Relaxed surfaces of InSnMg2Pd4 (R-3m)

Miller indices refer to the conventional cell with roughly a = 4.5 Å, c = 22.3 Å. A slab's termination, or an adsorbate's site, needn't be the most stable one. Unless it was free, the lattice is the bulk crystal's, which may come from another functional.

A (11-20) slab (5 In, 10 Mg, 20 Pd and 5 Sn atoms), relaxed in r2SCAN:
40
Lattice="7.8761 0 0 -2.6304 7.4318 0 0 0 23.4432" pbc="T T F"
Sn 2.623 3.716 7.027
In 0 0 7.062
Mg 5.261 1.872 7.144
Mg -0.016 5.56 7.144
Pd 0.084 2.745 7.329
Pd 5.161 4.687 7.329
Pd 2.56 0.996 7.365
Pd 2.686 6.436 7.365
Sn 3.938 0 9.428
Pd 6.551 0.919 9.442
In -1.315 3.716 9.424
Pd -1.305 6.513 9.442
Mg 1.287 1.861 9.515
Pd 3.898 2.793 9.45
Pd 1.348 4.639 9.45
Mg 3.959 5.571 9.515
In 0 0 11.722
Pd 2.66 0.919 11.722
Mg 5.263 1.867 11.722
Pd -0.022 2.803 11.722
Sn 2.623 3.716 11.722
Pd 5.268 4.629 11.722
Mg -0.018 5.565 11.722
Pd 2.585 6.513 11.722
Mg 1.287 1.861 13.928
Mg 3.959 5.571 13.928
Sn 3.938 0 14.015
Pd 6.551 0.919 14.001
Pd 3.898 2.793 13.993
In -1.315 3.716 14.019
Pd 1.348 4.639 13.993
Pd -1.305 6.513 14.001
Pd 2.56 0.996 16.079
Pd 0.084 2.745 16.114
Pd 5.161 4.687 16.114
Pd 2.686 6.436 16.079
Mg 5.261 1.872 16.299
Mg -0.016 5.56 16.299
In 0 0 16.381
Sn 2.623 3.716 16.416

A (01-18) slab (5 In, 10 Mg, 20 Pd and 5 Sn atoms), relaxed in r2SCAN:
40
Lattice="4.5516 0 0 0 12.8692 0 0 0 23.4652" pbc="T T F"
In 0 6.421 7.087
Mg 0 9.625 7.143
Sn 0 12.849 7.066
Mg 0 3.206 7.175
Pd 2.276 1.485 7.329
Pd 2.276 11.348 7.349
Pd 2.276 4.887 7.369
Pd 2.276 7.952 7.391
Pd 0 1.55 9.422
In 2.276 3.179 9.441
Sn 2.276 9.657 9.429
Pd 0 11.255 9.426
Pd 0 4.827 9.493
Mg 2.276 6.405 9.529
Pd 0 8.036 9.509
Mg 2.276 12.865 9.53
Pd 2.276 1.615 11.747
Mg 0 3.163 11.712
Pd 2.276 4.758 11.743
Sn 0 6.416 11.733
Pd 2.276 8.074 11.722
Pd 2.276 11.218 11.718
In 0 12.851 11.733
Mg 0 9.669 11.753
Mg 2.276 6.428 13.936
Mg 2.276 12.837 13.935
Pd 0 1.578 14.039
Sn 2.276 3.176 14.036
Pd 0 4.796 13.956
Pd 0 8.006 13.972
In 2.276 9.653 14.024
Pd 0 11.283 14.043
Pd 2.276 1.484 16.116
Pd 2.276 4.88 16.074
Pd 2.276 7.946 16.096
Pd 2.276 11.347 16.136
Mg 0 3.207 16.322
Mg 0 9.627 16.29
In 0 6.412 16.378
Sn 0 12.853 16.4

A (01-15) slab (4 In, 8 Mg, 16 Pd and 4 Sn atoms), relaxed in r2SCAN with the first 12 atoms held:
32
Lattice="4.5516 0 0 2.2758 9.914 0 0 0 25.7585" pbc="T T F"
Pd 2.276 0.502 10.842
Mg 2.276 8.873 11.231
Pd 4.552 7.281 11.577
Sn 2.276 5.729 11.958
Pd 4.552 4.176 12.338
Mg 2.276 2.584 12.684
Pd 4.552 1.042 13.074
In 4.552 9.38 13.434
Pd 2.276 7.803 13.794
Mg 4.552 6.261 14.183
Pd 2.276 4.669 14.529
Sn 4.552 3.117 14.91
In 2.276 4.647 7.49
Pd 4.552 6.079 7.527
Pd 4.552 3.184 8.084
Mg 2.276 1.567 8.238
Pd 2.276 9.906 8.774
Sn 4.552 8.367 8.889
Pd 2.276 6.847 9.358
Mg 4.552 5.192 9.86
Pd 2.276 3.638 10.19
In 4.552 2.063 10.509
Pd 2.276 1.568 15.303
Mg 2.276 9.889 15.562
Pd 4.552 8.372 15.992
In 2.276 6.722 16.466
Pd 4.552 5.163 16.67
Mg 2.276 3.672 17.248
Pd 4.552 2.002 17.339
Sn 2.276 0.582 17.955
Pd 2.276 8.987 18.004
Mg 4.552 7.342 18.389

A (0001) slab (2 In, 4 Mg, 8 Pd and 2 Sn atoms), relaxed in r2SCAN with the first 6 atoms held:
16
Lattice="4.5516 0 0 -2.2758 3.9418 0 0 0 28.2265" pbc="T T F"
Pd 0 2.628 11.811
Sn 0 0 12.721
Pd 2.276 1.314 13.632
Mg 0 2.628 14.595
Pd 0 0 15.492
In 2.276 1.314 16.434
Mg 0 0 7.279
Pd 2.276 1.314 8.184
In 0 2.628 8.929
Pd 0 0 10
Mg 2.276 1.314 10.866
Pd 0 2.628 17.415
Mg 0 0 18.18
Pd 2.276 1.314 19.312
Sn 0 2.628 20.227
Pd 0 0 20.705
